Relaxed surfaces of IrRePt2 (P63/mmc)

Miller indices refer to the conventional cell with roughly a = 2.8 Å, c = 17.9 Å. A slab's termination, or an adsorbate's site, needn't be the most stable one. Unless it was free, the lattice is the bulk crystal's, which may come from another functional.

A (0001) slab (2 Ir, 4 Pt and 2 Re atoms), relaxed in RPBE with the first 4 atoms held:
8
Lattice="2.7978 0 0 -1.3989 2.423 0 0 0 30.2718" pbc="T T F"
Re 1.399 0.808 11.778
Pt 0 1.615 13.976
Ir 0 0 16.296
Pt 1.399 0.808 18.617
Ir 0 0 7.307
Pt 0 1.615 9.6
Re 0 1.615 20.784
Pt 1.399 0.808 23.003

A (0001) slab with N added as an adsorbate (8 Ir, 1 N, 16 Pt and 8 Re atoms), relaxed in RPBE with the first 24 atoms held:
33
Lattice="5.5956 0 0 -2.7978 4.8459 0 0 0 30.2718" pbc="T T F"
Pt 1.399 0.808 6.019
Pt 4.197 0.808 6.019
Pt 0 3.231 6.019
Pt 2.798 3.231 6.019
Re 0 1.615 8.237
Re 2.798 1.615 8.237
Re -1.399 4.038 8.237
Re 1.399 4.038 8.237
Pt 1.399 0.808 10.405
Pt 4.197 0.808 10.405
Pt 0 3.231 10.405
Pt 2.798 3.231 10.405
Ir 0 0 12.726
Ir 2.798 0 12.726
Ir -1.399 2.423 12.726
Ir 1.399 2.423 12.726
Pt 0 1.615 15.046
Pt 2.798 1.615 15.046
Pt -1.399 4.038 15.046
Pt 1.399 4.038 15.046
Re 1.399 0.808 17.244
Re 4.197 0.808 17.244
Re 0 3.231 17.244
Re 2.798 3.231 17.244
Pt -0.009 1.621 19.415
Pt 2.807 1.621 19.415
Pt -1.399 4.028 19.415
Pt 1.399 4.038 19.445
Ir -1.399 2.423 21.642
Ir 1.399 2.498 21.842
Ir 0.065 4.809 21.842
Ir 2.733 4.809 21.842
N 1.399 0.808 22.818

A (0001) slab with N added as an adsorbate (8 Ir, 1 N, 16 Pt and 8 Re atoms), relaxed in RPBE with the first 24 atoms held:
33
Lattice="5.5956 0 0 -2.7978 4.8459 0 0 0 30.2718" pbc="T T F"
Pt 1.399 0.808 6.019
Pt 4.197 0.808 6.019
Pt 0 3.231 6.019
Pt 2.798 3.231 6.019
Re 0 1.615 8.237
Re 2.798 1.615 8.237
Re -1.399 4.038 8.237
Re 1.399 4.038 8.237
Pt 1.399 0.808 10.405
Pt 4.197 0.808 10.405
Pt 0 3.231 10.405
Pt 2.798 3.231 10.405
Ir 0 0 12.726
Ir 2.798 0 12.726
Ir -1.399 2.423 12.726
Ir 1.399 2.423 12.726
Pt 0 1.615 15.046
Pt 2.798 1.615 15.046
Pt -1.399 4.038 15.046
Pt 1.399 4.038 15.046
Re 1.399 0.808 17.244
Re 4.197 0.808 17.244
Re 0 3.231 17.244
Re 2.798 3.231 17.244
Pt 0.013 1.623 19.419
Pt 2.785 1.623 19.419
Pt -1.399 4.038 19.402
Pt 1.399 4.023 19.419
Ir 1.398 2.422 21.651
Ir 2.844 0.026 21.818
Ir 5.548 0.026 21.818
Ir 4.196 2.368 21.818
N -1.4 4.038 22.848

A (0001) slab with O added as an adsorbate (8 Ir, 1 O, 16 Pt and 8 Re atoms), relaxed in RPBE with the first 24 atoms held:
33
Lattice="5.5956 0 0 -2.7978 4.8459 0 0 0 30.2718" pbc="T T F"
Pt 1.399 0.808 6.019
Pt 4.197 0.808 6.019
Pt 0 3.231 6.019
Pt 2.798 3.231 6.019
Re 0 1.615 8.237
Re 2.798 1.615 8.237
Re -1.399 4.038 8.237
Re 1.399 4.038 8.237
Pt 1.399 0.808 10.405
Pt 4.197 0.808 10.405
Pt 0 3.231 10.405
Pt 2.798 3.231 10.405
Ir 0 0 12.726
Ir 2.798 0 12.726
Ir -1.399 2.423 12.726
Ir 1.399 2.423 12.726
Pt 0 1.615 15.046
Pt 2.798 1.615 15.046
Pt -1.399 4.038 15.046
Pt 1.399 4.038 15.046
Re 1.399 0.808 17.244
Re 4.197 0.808 17.244
Re 0 3.231 17.244
Re 2.798 3.231 17.244
Pt 0 1.615 19.42
Pt 2.798 1.607 19.415
Pt -1.391 4.043 19.415
Pt 1.391 4.043 19.415
Ir 2.798 0 21.66
Ir 0 0.108 21.805
Ir -1.306 2.369 21.805
Ir 1.305 2.369 21.806
O 2.798 3.231 22.894

A (0001) slab with O added as an adsorbate (8 Ir, 1 O, 16 Pt and 8 Re atoms), relaxed in RPBE with the first 24 atoms held:
33
Lattice="5.5956 0 0 -2.7978 4.8459 0 0 0 30.2718" pbc="T T F"
Pt 1.399 0.808 6.019
Pt 4.197 0.808 6.019
Pt 0 3.231 6.019
Pt 2.798 3.231 6.019
Re 0 1.615 8.237
Re 2.798 1.615 8.237
Re -1.399 4.038 8.237
Re 1.399 4.038 8.237
Pt 1.399 0.808 10.405
Pt 4.197 0.808 10.405
Pt 0 3.231 10.405
Pt 2.798 3.231 10.405
Ir 0 0 12.726
Ir 2.798 0 12.726
Ir -1.399 2.423 12.726
Ir 1.399 2.423 12.726
Pt 0 1.615 15.046
Pt 2.798 1.615 15.046
Pt -1.399 4.038 15.046
Pt 1.399 4.038 15.046
Re 1.399 0.808 17.244
Re 4.197 0.808 17.244
Re 0 3.231 17.244
Re 2.798 3.231 17.244
Pt 0 1.615 19.416
Pt 2.798 1.605 19.406
Pt -1.39 4.043 19.406
Pt 1.39 4.043 19.406
Ir 2.798 0 21.665
Ir 1.494 2.478 21.797
Ir 4.102 2.478 21.797
Ir 2.798 4.736 21.797
O 0 1.615 22.891
